Relaxed structures: P63/mmc BaNiO3(11-20) on I4/mmm Ba2ZrO4(001)

2 cells of BaNiO3(11-20) on 5 of Ba2ZrO4(001), with [1-100] along [2-10]; the film is strained by −1.8% and −3.9% in the plane and +2.1% along its normal. The learned potential PET-MAD placed the film on the substrate, for up to three pairs of terminations. DFT then relaxed up to 6 Å on each side of the interface, with the rest of the substrate held and the rest of the film rigid, and the same atoms of each slab alone.

The interface (62 Ba, 32 Ni, 156 O and 15 Zr atoms), relaxed in r2SCAN+rVV10:
265
Lattice="4.1816 8.3632 0 -8.3632 4.1816 0 0 0 56" pbc="T T F"
O -4.193 4.186 6.946
O -0.012 4.186 6.946
O -4.193 8.367 6.946
O -0.012 8.367 6.946
O 4.17 8.367 6.946
Ba -2.087 2.093 7.064
Ba -6.269 6.275 7.064
Ba -2.087 6.275 7.064
Ba 2.094 6.275 7.064
Ba -2.087 10.457 7.064
Zr -0.003 0.002 9.01
O -4.188 2.093 9.016
O -0.007 2.093 9.016
O -6.277 4.179 9.013
Zr -4.185 4.184 9.01
O -2.095 4.179 9.013
Zr -0.003 4.184 9.01
O 2.086 4.179 9.013
O -4.188 6.275 9.016
O -0.007 6.275 9.016
Zr -4.185 8.366 9.01
O -2.095 8.36 9.013
Zr -0.003 8.366 9.01
O 2.086 8.36 9.013
O -4.188 10.457 9.016
Ba -2.094 2.091 11.019
Ba -6.276 6.273 11.019
Ba -2.094 6.273 11.019
Ba 2.088 6.273 11.019
Ba -2.094 10.454 11.019
O -0.005 0.008 11.16
O -4.187 4.19 11.16
O -0.005 4.19 11.16
O -4.187 8.371 11.16
O -0.005 8.371 11.16
O -2.091 2.091 13.623
O -6.272 6.272 13.623
O -2.091 6.272 13.623
O 2.091 6.272 13.623
O -2.091 10.454 13.623
Ba 0 0 13.759
Ba -4.182 4.182 13.759
Ba 0 4.182 13.759
Ba -4.182 8.363 13.759
Ba 0 8.363 13.759
O -4.182 2.091 15.742
Zr -2.091 2.091 15.742
O 0 2.091 15.742
O -6.272 4.182 15.742
O -2.091 4.182 15.742
O 2.091 4.182 15.742
Zr -6.272 6.272 15.742
O -4.182 6.272 15.742
Zr -2.091 6.272 15.742
O 0 6.272 15.742
Zr 2.091 6.272 15.742
O -2.091 8.363 15.742
O 2.091 8.363 15.742
O -4.182 10.454 15.742
Zr -2.091 10.454 15.742
Ba 0 0 17.724
Ba -4.182 4.182 17.724
Ba 0 4.182 17.724
Ba -4.182 8.363 17.724
Ba 0 8.363 17.724
O -2.091 2.091 17.86
O -6.272 6.272 17.86
O -2.091 6.272 17.86
O 2.091 6.272 17.86
O -2.091 10.454 17.86
O -4.177 4.249 20.261
O -0.118 0.072 20.353
O 0.038 4.154 20.355
O -4.096 8.336 20.401
O -0.048 8.414 20.391
Ba -2.091 2.056 20.483
Ba -6.259 6.317 20.475
Ba -2.066 6.323 20.491
Ba 2.092 6.29 20.477
Ba -2.091 10.399 20.467
O -6.306 4.186 22.341
O 0.052 6.324 22.346
Zr -4.179 4.166 22.352
O -4.183 10.45 22.395
O -0.01 10.454 22.401
O -2.082 4.19 22.501
Zr 0.006 4.219 22.473
O -4.127 6.291 22.495
O -6.236 8.371 22.478
Zr -4.129 8.361 22.538
O 2.079 8.38 22.501
Zr 4.173 8.365 22.457
O -0.003 2.108 22.628
O -2.072 8.419 22.606
Zr -0.012 8.369 22.557
O -4.38 4.163 24.335
Ba 2.124 6.256 24.302
Ba -6.228 6.28 24.415
Ba -2.017 10.621 24.394
O 0.075 4.623 24.483
Ba -1.991 2.014 24.567
O -4.261 12.261 24.568
Ba -2.331 5.844 24.66
O -4.188 8.48 24.736
O 0.11 8.512 24.76
O -3.318 3.381 26.488
O -0.678 3.549 26.54
O -7.542 5.517 26.535
O -4.794 5.751 26.52
Ba -3.921 7.881 27.597
Ba -4.372 11.84 27.591
O -1.615 1.637 27.728
Ni 0.084 2.445 27.75
Ni -2.015 3.47 27.742
O -5.784 3.769 27.666
Ni -4.086 4.542 27.675
O -2.381 5.321 27.679
Ni -6.168 5.604 27.726
Ba 0.344 5.605 27.7
O -6.59 7.426 27.749
Ba -0.151 9.61 27.675
O -3.431 3.358 28.977
O -0.629 3.62 29.034
O -7.528 5.423 29.001
O -4.777 5.718 28.965
O -1.297 7.572 29.175
O 1.413 7.788 29.167
O -5.476 9.684 29.151
O -2.745 9.891 29.163
O 0.47 5.872 30.448
Ni 2.157 6.644 30.434
Ni 0.06 7.678 30.448
O -3.718 7.983 30.44
Ni -2.028 8.731 30.438
Ni -4.113 9.789 30.429
O -4.524 11.593 30.435
Ba -1.65 1.6 30.519
Ba -5.825 3.69 30.481
Ba -2.406 5.404 30.484
Ba -6.551 7.482 30.522
O -0.335 9.483 30.454
O -1.301 7.582 31.704
O 1.423 7.779 31.703
O -5.468 9.683 31.69
O -2.762 9.883 31.693
O -3.381 3.386 32.107
O -0.656 3.614 32.107
O -7.563 5.477 32.107
O -4.838 5.705 32.107
O -1.615 1.686 33.368
Ni 0.072 2.455 33.367
Ni -2.019 3.502 33.367
O -5.797 3.777 33.368
Ni -4.11 4.546 33.367
O -2.421 5.316 33.366
Ni -6.201 5.593 33.367
Ba 0.426 5.774 33.367
O -6.603 7.406 33.366
Ba -3.756 7.865 33.367
Ba -0.281 9.59 33.366
Ba -4.463 11.681 33.366
O -3.381 3.389 34.628
O -0.658 3.615 34.626
O -7.562 5.479 34.628
O -4.839 5.705 34.626
O -1.29 7.567 34.973
O 1.435 7.796 34.973
O -5.472 9.658 34.973
O -2.747 9.887 34.973
Ba -1.665 1.593 36.232
Ba -5.847 3.683 36.232
Ba -2.372 5.409 36.232
O 0.475 5.867 36.233
Ni 2.163 6.637 36.233
Ba -6.553 7.499 36.232
Ni 0.072 7.683 36.232
O -3.706 7.958 36.233
Ni -2.019 8.728 36.233
O -0.331 9.497 36.232
Ni -4.11 9.774 36.232
O -4.512 11.588 36.232
O -1.29 7.57 37.494
O 1.433 7.796 37.492
O -5.472 9.661 37.494
O -2.748 9.887 37.492
O -3.381 3.386 37.838
O -0.656 3.614 37.839
O -7.563 5.477 37.838
O -4.838 5.705 37.839
O -1.615 1.686 39.099
Ni 0.072 2.455 39.098
Ni -2.019 3.502 39.098
O -5.797 3.777 39.099
Ni -4.11 4.546 39.098
O -2.421 5.316 39.097
Ni -6.201 5.593 39.098
Ba 0.426 5.774 39.098
O -6.603 7.406 39.097
Ba -3.756 7.865 39.098
Ba -0.281 9.59 39.098
Ba -4.463 11.681 39.098
O -3.381 3.389 40.36
O -0.658 3.615 40.357
O -7.562 5.479 40.36
O -4.839 5.705 40.357
O -1.29 7.567 40.704
O 1.435 7.796 40.704
O -5.472 9.658 40.704
O -2.747 9.887 40.704
Ba -1.665 1.593 41.964
Ba -5.847 3.683 41.964
Ba -2.372 5.409 41.964
O 0.475 5.867 41.965
Ni 2.163 6.637 41.964
Ba -6.553 7.499 41.964
Ni 0.072 7.683 41.964
O -3.706 7.958 41.965
Ni -2.019 8.728 41.964
O -0.331 9.497 41.963
Ni -4.11 9.774 41.964
O -4.512 11.588 41.963
O -1.29 7.57 43.225
O 1.433 7.796 43.223
O -5.472 9.661 43.225
O -2.748 9.887 43.223
O -3.377 3.398 43.66
O -0.66 3.602 43.66
O -7.559 5.489 43.66
O -4.842 5.693 43.66
Ba 0.443 5.8 44.818
Ba -3.739 7.891 44.818
Ba -0.298 9.563 44.817
Ba -4.48 11.653 44.817
O -1.62 1.687 44.914
Ni 0.071 2.456 44.92
Ni -2.02 3.502 44.92
O -5.801 3.777 44.914
Ni -4.111 4.547 44.92
O -2.419 5.315 44.909
Ni -6.202 5.593 44.92
O -6.601 7.406 44.909
O -3.383 3.389 46.203
O -0.657 3.615 46.2
O -7.564 5.48 46.203
O -4.838 5.705 46.2
O -1.306 7.548 46.381
O 1.442 7.818 46.382
O -5.488 9.639 46.381
O -2.74 9.909 46.382
Ba -1.758 1.418 47.596
Ba -5.94 3.509 47.596
Ba -2.279 5.586 47.597
Ba -6.461 7.676 47.597
O 0.455 5.847 47.653
Ni 2.156 6.64 47.695
Ni 0.066 7.685 47.695
O -3.726 7.938 47.653
Ni -2.025 8.731 47.695
O -0.321 9.521 47.651
Ni -4.116 9.776 47.695
O -4.503 11.611 47.651
O -1.298 7.575 48.883
O 1.428 7.797 48.884
O -5.479 9.666 48.883
O -2.754 9.887 48.884

The strained slab of P63/mmc BaNiO3(11-20) alone (32 Ba, 32 Ni and 96 O atoms), relaxed in r2SCAN+rVV10:
160
Lattice="4.1816 8.3632 0 -8.3632 4.1816 0 0 0 35.84" pbc="T T F"
O -3.376 3.44 6.717
O -0.66 3.644 6.717
O -7.558 5.531 6.717
O -4.842 5.735 6.717
O -1.627 1.711 7.938
Ni 0.072 2.496 7.903
Ni -2.018 3.542 7.903
O -5.809 3.801 7.938
Ni -4.109 4.587 7.903
O -2.409 5.373 7.938
Ni -6.2 5.633 7.903
O -6.591 7.464 7.938
Ba 0.34 5.641 7.984
Ba -3.842 7.731 7.984
Ba -0.191 9.805 7.984
Ba -4.373 11.896 7.984
O -3.395 3.402 9.216
O -0.642 3.682 9.216
O -7.577 5.493 9.216
O -4.823 5.772 9.216
O -1.284 7.615 9.429
O 1.436 7.829 9.429
O -5.466 9.706 9.429
O -2.746 9.92 9.429
Ba -1.645 1.668 10.739
Ba -5.827 3.759 10.739
Ba -2.387 5.413 10.738
O 0.479 5.915 10.71
Ni 2.167 6.677 10.702
Ba -6.568 7.504 10.738
Ni 0.076 7.722 10.702
O -3.703 8.006 10.71
Ni -2.015 8.767 10.702
O -0.327 9.529 10.709
Ni -4.106 9.813 10.702
O -4.509 11.62 10.709
O -1.283 7.618 11.958
O 1.435 7.826 11.957
O -5.464 9.709 11.958
O -2.747 9.917 11.957
O -3.377 3.426 12.361
O -0.652 3.654 12.361
O -7.558 5.516 12.361
O -4.834 5.745 12.361
O -1.611 1.726 13.622
Ni 0.076 2.495 13.621
Ni -2.015 3.542 13.621
O -5.793 3.817 13.622
Ni -4.106 4.586 13.621
O -2.417 5.355 13.62
Ni -6.197 5.632 13.621
Ba 0.43 5.814 13.621
O -6.599 7.446 13.62
Ba -3.752 7.905 13.621
Ba -0.277 9.63 13.621
Ba -4.458 11.721 13.621
O -3.377 3.428 14.882
O -0.654 3.654 14.88
O -7.559 5.519 14.882
O -4.835 5.745 14.88
O -1.286 7.607 15.227
O 1.439 7.835 15.227
O -5.468 9.698 15.227
O -2.743 9.926 15.227
Ba -1.661 1.632 16.487
Ba -5.843 3.723 16.487
Ba -2.368 5.448 16.487
O 0.479 5.907 16.488
Ni 2.167 6.677 16.487
Ba -6.549 7.539 16.487
Ni 0.076 7.723 16.487
O -3.702 7.998 16.488
Ni -2.015 8.768 16.487
O -0.327 9.537 16.486
Ni -4.106 9.814 16.487
O -4.508 11.628 16.486
O -1.286 7.61 17.748
O 1.437 7.836 17.746
O -5.468 9.701 17.748
O -2.744 9.927 17.746
O -3.377 3.426 18.093
O -0.652 3.654 18.093
O -7.558 5.516 18.093
O -4.834 5.745 18.093
O -1.611 1.726 19.354
Ni 0.076 2.495 19.353
Ni -2.015 3.542 19.353
O -5.793 3.817 19.354
Ni -4.106 4.586 19.353
O -2.417 5.355 19.352
Ni -6.197 5.632 19.353
Ba 0.43 5.814 19.353
O -6.599 7.446 19.352
Ba -3.752 7.905 19.353
Ba -0.277 9.63 19.352
Ba -4.458 11.721 19.352
O -3.377 3.428 20.614
O -0.654 3.654 20.612
O -7.559 5.519 20.614
O -4.835 5.745 20.612
O -1.286 7.607 20.959
O 1.439 7.835 20.959
O -5.468 9.698 20.959
O -2.743 9.926 20.959
Ba -1.661 1.632 22.219
Ba -5.843 3.723 22.219
Ba -2.368 5.448 22.218
O 0.479 5.907 22.22
Ni 2.167 6.677 22.219
Ba -6.549 7.539 22.218
Ni 0.076 7.723 22.219
O -3.702 7.998 22.22
Ni -2.015 8.768 22.219
O -0.327 9.537 22.218
Ni -4.106 9.814 22.219
O -4.508 11.628 22.218
O -1.286 7.61 23.48
O 1.437 7.836 23.478
O -5.468 9.701 23.48
O -2.744 9.927 23.478
O -3.373 3.438 23.914
O -0.657 3.642 23.914
O -7.555 5.529 23.914
O -4.838 5.733 23.914
Ba 0.447 5.84 25.072
Ba -3.735 7.931 25.072
Ba -0.294 9.602 25.071
Ba -4.476 11.693 25.071
O -1.616 1.726 25.168
Ni 0.075 2.496 25.175
Ni -2.016 3.542 25.174
O -5.797 3.817 25.168
Ni -4.107 4.586 25.175
O -2.415 5.355 25.163
Ni -6.198 5.632 25.174
O -6.597 7.446 25.163
O -3.379 3.429 26.457
O -0.653 3.655 26.454
O -7.561 5.52 26.457
O -4.834 5.745 26.454
O -1.302 7.588 26.635
O 1.446 7.858 26.636
O -5.484 9.679 26.635
O -2.736 9.949 26.636
Ba -1.754 1.458 27.85
Ba -5.936 3.549 27.85
Ba -2.275 5.625 27.851
O 0.459 5.887 27.907
Ni 2.16 6.68 27.949
Ba -6.457 7.716 27.851
Ni 0.07 7.725 27.949
O -3.722 7.978 27.907
Ni -2.021 8.771 27.949
O -0.317 9.56 27.906
Ni -4.112 9.816 27.949
O -4.499 11.651 27.906
O -1.294 7.615 29.138
O 1.432 7.836 29.139
O -5.475 9.705 29.138
O -2.75 9.927 29.139
